Relaxed structures: amorphous Si63N31H6 at 2.345 g/cm³

A learned potential made each cell by melting and quenching, and DFT then relaxed it at 0 K.

A cell of the glass, at a fixed density (H6N32Si65), relaxed in r2SCAN+rVV10:
103
Lattice="11.731 0 0 0 11.731 0 0 0 11.731" pbc="T T T"
N 1.143 0.796 0.041
Si 5.389 1.239 0.053
N 4.544 6.433 0.134
Si 0.361 10.913 0.056
H 10.651 11.245 0.134
N 5.393 11.221 0.205
Si 7.416 3.327 0.426
Si 9.59 2.777 0.608
Si 11.089 6.699 0.795
Si 2.541 1.316 0.991
Si 8.868 7.867 1.049
H 7.269 4.811 1.086
N 6.294 2.195 1.234
Si 1.255 8.243 1.286
N 4.191 8.99 1.322
N 0.756 9.938 1.416
Si 4.612 10.641 1.649
Si 10.719 4.509 1.735
Si 4.986 5.954 1.796
N 3.273 0.031 1.977
N 2.148 2.737 2.029
Si 7.478 6.274 2.119
N 4.772 4.314 2.2
Si 9.106 1.547 2.598
Si 3.23 8.277 2.617
Si 5.766 2.94 2.746
Si 0.55 2.986 2.723
Si 3.357 3.612 2.951
N 3.965 6.741 2.957
Si 0.504 10.649 3.013
N 5.354 10.43 3.243
Si 9.051 8.88 3.33
Si 11.212 1.017 3.369
Si 9.098 4.931 3.388
N 4.403 2.417 3.669
Si 8.667 11.271 3.657
Si 2.634 11.491 3.653
Si 7.827 3.048 4.013
N 2.567 4.669 4.136
Si 4.018 9.684 4.24
Si 11.304 8.972 4.358
Si 6.571 10.845 4.433
Si 3.199 6.261 4.456
Si 1.056 3.893 4.797
Si 3.71 1.452 4.926
Si 7.36 8.684 5.207
Si 1.49 7.799 5.29
Si 10.137 0.472 5.424
Si 10.435 4.723 5.385
N 7.826 2.989 5.805
H 5.75 4.744 5.842
Si 5.038 8.123 5.831
N 4.224 6.544 5.884
Si 5.449 0.41 6.092
Si 2.078 2.414 6.334
Si 9.49 2.697 6.417
Si 10.68 10.049 6.351
Si 0.651 5.996 6.59
N 5.537 4.382 6.77
Si 10.118 6.409 6.992
Si 8.963 8.499 6.983
Si 6.666 3.108 7.116
Si 4.275 5.455 7.329
Si 1.877 9.391 7.308
N 6.029 1.506 7.362
N 4.737 8.835 7.396
N 0.26 9.937 7.512
Si 4.569 10.548 7.546
Si 2.165 4.387 7.641
N 2.84 10.871 7.551
Si 2.312 0.767 8.065
N 7.422 3.483 8.636
N 2.33 8.369 8.667
Si 9.195 3.369 8.81
N 4.481 6.412 8.833
Si 4.055 8.078 8.798
Si 5.319 0.993 8.87
N 3.632 1.562 8.94
N 0.851 0.628 8.973
Si 8.196 7.497 8.99
Si 11.702 10.848 8.952
N 5.385 11.015 9.021
H 10.249 11.096 8.958
Si 9.757 5.703 9.163
Si 1.464 3.957 9.924
Si 6.491 3.289 10.065
N 4.885 3.986 10.071
Si 1.254 8.319 10.058
Si 3.539 2.84 10.224
N 6.094 1.609 10.253
Si 9.799 1.634 10.335
Si 0.424 1.712 10.323
Si 5.077 5.689 10.32
Si 0.035 6.188 10.285
N 4.605 8.789 10.289
N 0.527 9.919 10.319
H 6.559 5.818 10.356
Si 5.724 10.136 10.511
H 8.935 10.219 10.691
Si 7.975 9.075 10.775
N 2.161 8.036 11.505
N 3.782 1.887 11.685
Si 3.882 8.069 11.661

A cell of the glass, at a fixed density (H6N32Si65), relaxed in r2SCAN+rVV10:
103
Lattice="11.731 0 0 0 11.731 0 0 0 11.731" pbc="T T T"
N 6.004 1.413 0.022
Si 5.734 11.537 0.026
Si 9.432 9.063 0.14
Si 0.075 4.01 0.213
Si 11.416 10.364 0.221
H 2.878 3.515 0.486
Si 3.352 11.684 0.484
Si 8.033 11.039 0.579
N 6.988 3.9 0.746
H 6.614 8.507 0.7
N 4.561 5.52 0.942
N 6.286 7.609 1.044
Si 6.374 2.367 1.348
Si 10.637 1.851 1.412
Si 9.347 6.98 1.394
Si 3.853 4.01 1.478
N 2.614 7.539 1.557
Si 7.935 4.977 1.755
Si 11.293 5.691 1.928
N 4.735 2.648 2.126
N 3.103 0.2 2.236
Si 8.37 1.184 2.151
Si 3.703 6.346 2.215
Si 11.376 11.425 2.346
Si 9.903 3.915 2.627
Si 6.346 7.298 2.738
N 3.1 4.848 2.85
Si 1.819 10.88 2.92
N 6.842 5.645 2.981
Si 1.942 8.412 3.019
Si 3.829 1.538 3.133
N 4.734 7.199 3.306
Si 8.985 8.162 3.448
N 7.244 8.493 3.626
N 8.738 1.324 3.911
Si 0.342 6.612 3.96
Si 10.285 10.054 4.05
N 2.536 2.41 4.155
N 6.95 3.259 4.178
N 4.891 1.01 4.412
Si 8.636 3.02 4.403
Si 3.084 4.111 4.428
Si 6.199 4.794 4.372
Si 3.962 8.29 4.392
N 4.916 9.753 4.516
N 4.741 3.887 4.933
Si 6.6 9.438 4.939
Si 8.853 11.644 4.909
Si 5.761 2.387 5.103
Si 9.972 6.9 5.137
Si 2.022 11.051 5.225
Si 4.321 11.248 5.196
Si 1.561 1.554 5.296
N 7.266 10.996 5.3
Si 1.471 5.415 5.731
N 6.684 5.765 5.745
N 4.102 7.391 5.924
N 8.733 3.694 6.061
Si 8.326 5.41 6.308
Si 10.85 8.793 6.262
N 6.621 8.521 6.42
N 6.666 1.767 6.533
Si 5.716 7.02 6.504
Si 6.545 0.031 6.728
Si 1.331 9.367 6.726
Si 2.576 7.277 6.764
N 4.864 11.383 6.828
Si 9.779 0.709 6.943
Si 0.019 2.064 7.118
Si 8.189 2.47 7.21
Si 11.711 4.428 7.441
N 8.325 5.759 8.018
Si 6.615 9.209 8.037
N 7.214 10.85 8.034
N 5.575 6.7 8.204
Si 4.236 10.809 8.361
Si 10.042 5.793 8.536
N 2.774 7.193 8.501
Si 11.014 7.905 8.579
N 4.947 9.248 8.618
Si 8.83 11.123 8.694
Si 1.906 10.616 8.763
Si 7.11 6.572 9.017
Si 0.908 1.032 9.1
Si 4.358 7.665 9.053
N 7.613 8.249 9.102
H 4.763 0.033 9.403
H 2.048 1.885 9.554
Si 8.405 2.977 9.591
Si 1.392 6.983 9.639
Si 9.167 8.951 9.579
Si 0.717 4.701 9.732
H 5.326 3.614 10.447
Si 8.753 0.795 10.508
Si 9.996 4.577 10.517
N 6.649 5.856 10.538
Si 6.693 4.109 10.767
N 4.26 7.477 10.779
Si 11.036 0.726 10.95
Si 1.922 10.051 11.171
H 3.144 1.254 11.53
Si 2.674 7.876 11.537
Si 5.472 6.583 11.637

A cell of the glass, at a fixed density (H6N32Si65), relaxed in r2SCAN+rVV10:
103
Lattice="11.731 0 0 0 11.731 0 0 0 11.731" pbc="T T T"
N 6.837 3.966 0.237
N 1.371 1.515 0.311
Si 0.741 5.101 0.315
N 6.819 1.268 0.368
Si 5.626 5.233 0.367
H 11.305 4.174 0.471
N 4.101 2.034 0.635
N 2.156 4.163 0.766
Si 9.578 1.046 1.214
N 4.127 10.181 1.349
Si 7.135 2.667 1.381
Si 0.195 1.241 1.625
Si 3.58 4.718 1.626
Si 11.267 8.975 1.716
N 8.784 2.523 1.856
Si 0.562 6.861 1.874
Si 1.02 10.815 1.896
Si 6 6.936 2.218
Si 8.272 7.32 2.165
Si 4.362 2.452 2.325
Si 4.289 8.734 2.397
Si 2.82 6.796 2.576
Si 3.327 11.111 2.666
N 6.074 2.669 2.776
H 7.329 11.422 2.983
Si 8.824 11.311 3.096
N 3.753 1.051 3.29
Si 9.27 3.153 3.405
Si 9.446 9.024 3.353
Si 8.824 5.5 3.646
N 3.882 9.83 3.725
Si 11.576 2.426 3.776
Si 11.106 6.15 3.782
Si 6.522 2.698 4.51
Si 6.198 5.882 4.472
N 8.245 2.427 4.661
Si 0.603 4.431 4.766
Si 2.269 6.121 4.755
Si 4.036 1.285 5.027
N 5.767 4.262 5.135
Si 8.973 0.889 5.223
N 5.753 1.374 5.346
Si 0.446 7.602 5.33
Si 4.258 10.02 5.355
N 5.785 7.27 5.471
N 5.99 10.15 5.614
N 3.353 2.814 5.688
Si 8.988 8.279 5.703
Si 11.608 0.856 5.765
N 3.524 5.788 5.945
N 3.595 11.558 5.885
Si 8.853 5.893 6.124
Si 6.759 8.64 6.109
Si 0.202 9.988 6.069
Si 4.314 4.22 6.214
Si 6.334 0.01 6.336
N 3.568 8.767 6.366
Si 4.363 7.207 6.497
N 8.027 0.317 6.606
Si 11.114 5.264 6.653
N 0.117 6.843 6.905
Si 2.139 2.348 6.964
Si 2.157 9.225 7.339
Si 9.989 9.509 7.482
Si 3.729 11.705 7.653
N 5.466 11.552 7.861
N 3.381 1.577 7.997
N 4.503 4.212 8.003
N 4.894 7.046 8.118
Si 8.868 11.529 8.105
Si 11.044 0.764 8.25
N 2.526 10.627 8.335
Si 0.845 7.483 8.375
Si 6.329 8.079 8.442
Si 8.164 4.867 8.577
Si 10.447 4.558 8.801
Si 4.192 2.776 8.972
Si 1.453 3.476 9.068
Si 4.551 5.68 9.095
Si 0.979 11.018 9.248
Si 6.133 11.121 9.382
N 7.781 0.072 9.528
Si 11.267 9.097 9.465
N 6.202 9.425 9.51
Si 11.159 2.534 9.619
Si 0.674 5.58 9.709
H 3.223 5.73 9.737
N 5.579 2.455 9.93
Si 7.294 6.547 9.908
N 2.861 3.044 10.053
Si 7.136 3.279 10.265
N 5.688 5.828 10.434
H 6.49 9.159 10.451
N 5.002 11.575 10.634
H 3.662 9.278 10.677
Si 8.175 1.164 10.901
Si 5.305 1.392 11.301
Si 9.961 9.354 11.45
Si 3.803 10.564 11.406
H 9.857 6.049 11.516
Si 1.652 11.564 11.462
Si 8.92 7.219 11.598
Si 2.583 2.686 11.701

A cell of the glass, at a fixed density (H7N33Si67), relaxed in r2SCAN+rVV10:
107
Lattice="11.8518 0 0 0 11.8518 0 0 0 11.8518" pbc="T T T"
N 2.935 5.757 0.048
Si 2.444 2.069 0.145
N 10.881 1.852 0.228
H 2.054 9.898 0.156
Si 7.099 10.779 0.245
Si 2.692 11.23 0.251
N 4.021 1.561 0.552
N 8.256 0.248 0.692
Si 6.961 6.805 0.721
Si 7.256 1.662 0.819
Si 9.958 0.236 0.929
N 8.427 2.97 0.855
Si 9.253 6.106 0.974
Si 0.009 3.179 1.136
H 5.838 4.801 1.099
N 5.597 5.789 1.216
Si 10.034 8.374 1.428
N 1.661 2.84 1.498
Si 3.865 6.008 1.487
Si 7.571 8.956 1.757
N 3.299 11.351 1.932
N 6.105 1.298 2.116
Si 9.204 4.001 2.109
Si 4.304 1.061 2.167
N 10.897 3.531 2.514
N 3.158 5.019 2.756
Si 3.82 8.027 2.814
Si 2.503 3.419 2.926
Si 2.565 10.087 3.006
Si 11.82 9.434 3.113
Si 10.23 11.249 3.169
N 3.693 2.233 3.257
H 6.652 4.437 3.625
H 0.102 5.622 3.617
Si 6.67 0.664 3.651
Si 5.907 8.947 3.729
Si 7.988 10.613 3.719
Si 8.004 3.969 4.042
Si 11.7 4.198 3.974
Si 3.296 6.17 4.17
N 1.363 3.392 4.268
N 5.104 0.354 4.41
H 0.752 11.85 4.436
N 2.902 10.527 4.698
Si 4.17 1.775 4.856
Si 4.658 10.61 4.998
Si 7.06 7.438 5.106
Si 9.301 0.217 5.202
Si 7.811 1.985 5.219
Si 5.319 5.841 5.337
N 10.808 4.149 5.438
Si 9.593 7.463 5.36
Si 11.785 8.562 5.427
Si 1.795 11.655 5.473
Si 9.321 5.126 5.565
N 2.706 1.276 5.659
Si 1.814 2.753 5.856
Si 5.098 3.622 6.198
Si 2.081 7.587 6.666
Si 4.585 7.537 6.854
N 0.515 2.384 6.954
N 0.88 11.421 6.997
Si 11.249 3.712 7.071
Si 8.145 8.006 7.103
Si 5.022 9.882 7.216
Si 11.467 10.139 7.222
Si 3.088 4.009 7.309
Si 6.828 2.557 7.36
Si 9.434 11.412 7.408
Si 8.487 4.169 7.617
N 9.906 3.108 7.928
N 11.751 5.17 7.906
Si 0.899 1.021 8.002
Si 1.581 5.659 7.969
Si 7.488 10.14 8.041
N 3.572 10.228 8.159
N 2.475 1.066 8.727
Si 9.948 1.545 8.699
Si 8.452 6.286 8.697
Si 2.436 8.875 8.674
Si 10.83 6.25 9.035
Si 3.147 2.607 9.185
Si 4.962 7.238 9.187
Si 11.811 8.649 9.211
N 11.579 1.113 9.31
Si 3.046 11.39 9.29
H 4.561 2.302 9.519
Si 7.26 1.171 9.659
N 1.831 5.738 9.695
H 1.787 10.663 9.705
N 3.437 8.119 9.879
N 8.886 1.802 10.044
Si 7.08 7.398 10.29
Si 8.027 9.572 10.272
Si 3.229 6.495 10.362
N 2.378 3.156 10.671
N 3.911 11.405 10.774
Si 11.792 0.66 10.989
Si 10.366 9.523 11.05
N 6.384 1.69 11.123
Si 1.734 4.712 11.09
Si 10.516 5.043 11.086
Si 9.477 2.847 11.287
Si 5.157 0.501 11.491
N 10.796 11.198 11.526
N 1.523 0.622 11.66
N 0.179 4.468 11.819

A cell of the glass, at a fixed density (H6N32Si65), relaxed in r2SCAN+rVV10:
103
Lattice="11.731 0 0 0 11.731 0 0 0 11.731" pbc="T T T"
Si 0.733 2.246 0.057
Si 8.684 8.419 0.139
Si 10.169 6.612 0.328
Si 0.765 7.364 0.328
H 11.212 2.601 0.766
N 2.633 4.56 0.972
N 4.657 2.672 1.09
N 1.643 10.725 1.103
Si 2.816 0.295 1.237
N 2.011 1.876 1.16
N 6.657 0.682 1.43
Si 9.976 11.518 1.618
Si 3.05 3.102 1.763
Si 1.982 6 1.751
Si 1.371 9.167 1.826
Si 9.051 4.953 1.889
Si 5.314 1.484 2.15
Si 7.512 8.925 2.241
Si 7.715 11.331 2.393
N 3.922 0.476 2.579
Si 3.368 7.635 2.821
Si 11.116 9.939 3.051
Si 10.817 1.332 3.206
Si 5.882 7.488 3.329
N 3.019 2.903 3.525
Si 10.643 3.749 3.556
Si 7.44 5.563 3.621
N 5.791 2.149 3.655
Si 0.687 5.49 3.656
Si 3.136 1.195 4.037
Si 9.17 8.787 3.992
N 7.602 11.728 4.112
Si 0.884 0.149 4.161
Si 6.23 3.618 4.533
N 2.133 5.25 4.66
Si 6.521 1.105 4.843
Si 3.171 3.922 4.921
Si 2.677 6.867 4.966
Si 0.498 7.672 5.111
N 4.843 4.412 5.293
Si 8.247 10.541 5.287
H 3.535 9.211 5.379
Si 8.63 6.955 5.487
N 7.097 2.544 5.64
Si 6.423 7.551 5.727
Si 0.388 10.022 5.676
N 5.472 0.114 5.867
Si 11.272 1.163 5.91
Si 10.351 3.344 5.969
N 3.79 6.806 6.354
Si 4.066 0.99 6.483
Si 5.147 5.659 6.544
Si 4.017 8.516 6.621
Si 10.158 10.966 6.613
N 5.71 8.899 6.728
Si 6.332 10.564 6.725
Si 8.115 3.052 6.902
Si 2.234 3.462 7.036
N 2.683 0.194 7.241
H 7.773 4.485 7.174
Si 0.223 4.585 7.314
Si 0.121 6.95 7.294
Si 1.323 1.368 7.479
Si 1.944 10.385 7.513
N 4.805 1.965 7.833
N 2.944 8.999 7.832
Si 9.565 7.143 8.023
N 5.338 4.808 8.2
N 6.354 11.273 8.343
N 7.726 2.144 8.395
Si 4.116 3.493 8.435
Si 6.155 1.277 8.709
Si 1.777 7.922 8.704
Si 10.338 10.751 9.011
H 5.762 7.213 9.23
Si 11.479 1.03 9.33
N 10.455 2.488 9.446
N 6.687 6.828 9.436
Si 0.691 9.844 9.412
Si 11.457 3.96 9.519
Si 6.522 5.125 9.522
Si 7.865 8.141 9.595
Si 8.762 2.669 9.682
Si 6.701 10.243 9.721
N 8.365 4.49 9.942
Si 9.83 5.591 9.895
N 3.72 3.493 10.165
N 5.782 1.516 10.445
H 5.424 9.852 10.383
Si 2.548 6.864 10.604
H 3.784 0.527 10.703
N 0.975 3.608 10.68
N 0.568 0.82 10.847
N 7.665 11.222 10.817
Si 2.447 4.523 10.907
N 6.169 4.293 11.042
Si 5.028 2.979 11.15
Si 1.604 11.145 11.087
Si 9.298 10.628 11.164
N 8.221 2.267 11.293
N 3.262 11.652 11.327
Si 7.081 0.944 11.49
Si 7.802 3.947 11.644

A cell of the glass, at a fixed density (H6N32Si65), relaxed in r2SCAN+rVV10:
103
Lattice="11.731 0 0 0 11.731 0 0 0 11.731" pbc="T T T"
N 6.48 3.754 0.095
Si 3.465 4.944 0.185
N 9.425 3.72 0.446
Si 5.423 9.452 0.447
Si 7.954 2.719 0.454
N 2.871 3.373 0.755
Si 6.716 7.43 0.8
N 0.287 4.326 1.2
H 6.361 0.609 1.326
Si 6.19 5.123 1.272
N 4.485 5.447 1.446
Si 8.94 11.118 1.632
Si 10.21 7.403 1.685
Si 10.436 4.234 1.883
Si 11.284 11.031 1.903
Si 1.674 3.651 1.998
Si 8.312 8.735 2.063
Si 7.48 1.18 2.158
Si 2.405 7.991 2.167
Si 3.655 9.976 2.314
H 4.445 0.951 2.429
H 6.82 4.604 2.523
N 9.96 5.823 2.519
Si 0.21 8.797 2.764
N 0.453 0.46 2.898
Si 3.606 5.956 2.893
N 2.482 4.594 3.234
Si 0.444 2.179 3.305
N 10.588 3.105 3.304
Si 1.657 10.981 3.427
Si 4.98 1.341 3.741
N 6.721 1.568 3.667
Si 7.425 7.651 4.057
Si 9.489 6.321 4.155
Si 3.914 8.86 4.396
N 4.173 2.682 4.509
Si 5.195 6.886 4.502
Si 2.687 3.537 4.595
N 1.273 2.458 4.823
Si 9.651 3.282 4.848
Si 11.317 7.948 4.873
N 4.804 0.411 5.212
Si 7.594 1.905 5.162
N 9.27 4.971 5.213
Si 1.886 8.221 5.59
Si 4.098 10.71 5.802
Si 1.653 10.802 5.838
Si 4.725 1.98 6.027
H 3.631 5.067 5.984
N 2.849 4.41 6.051
Si 0.454 2.061 6.309
N 6.347 2.516 6.287
N 10.561 2.734 6.282
Si 6.875 7.642 6.449
N 0.397 0.269 6.476
Si 8.535 0.455 6.915
Si 8.765 5.406 6.889
Si 10.957 8.996 6.975
N 7.04 5.887 7.057
Si 10.689 11.276 7.31
Si 5.329 9.551 7.375
N 3.808 2.126 7.466
Si 2.769 3.555 7.546
H 0.895 5.981 7.524
Si 9.074 7.748 7.599
N 1.161 2.912 7.657
Si 9.591 3.245 7.703
Si 2.096 6.866 7.663
N 8.422 1.989 7.885
Si 6.75 2.361 7.971
Si 6.779 11.119 8.332
Si 6.06 5.423 8.393
Si 1.222 8.851 8.438
N 5.939 0.929 8.601
Si 3.722 5.339 8.759
Si 3.373 9.903 8.831
Si 4.273 1.218 8.923
N 6.327 3.735 8.931
Si 0.368 2.783 9.182
N 10.468 3.365 9.206
N 3.194 11.623 9.318
N 0.358 1.126 9.599
Si 10.735 0.017 9.774
Si 8.47 8.172 9.862
H 8.542 4.893 10.004
Si 6.328 7.151 10.133
Si 1.803 0.417 10.344
N 4.218 2.303 10.28
N 1.317 3.564 10.365
Si 5.427 3.58 10.413
N 4.29 4.912 10.425
Si 9.81 4.341 10.524
Si 4.244 8.437 10.468
Si 7.408 10.305 10.471
Si 0.514 8.572 10.624
N 10.992 5.592 10.712
Si 2.625 2.499 11.029
Si 10.407 7.231 11.082
Si 8.732 0.436 11.157
Si 0.713 4.89 11.344
Si 0.321 10.679 11.42
N 2.074 5.886 11.596
Si 2.33 7.597 11.617
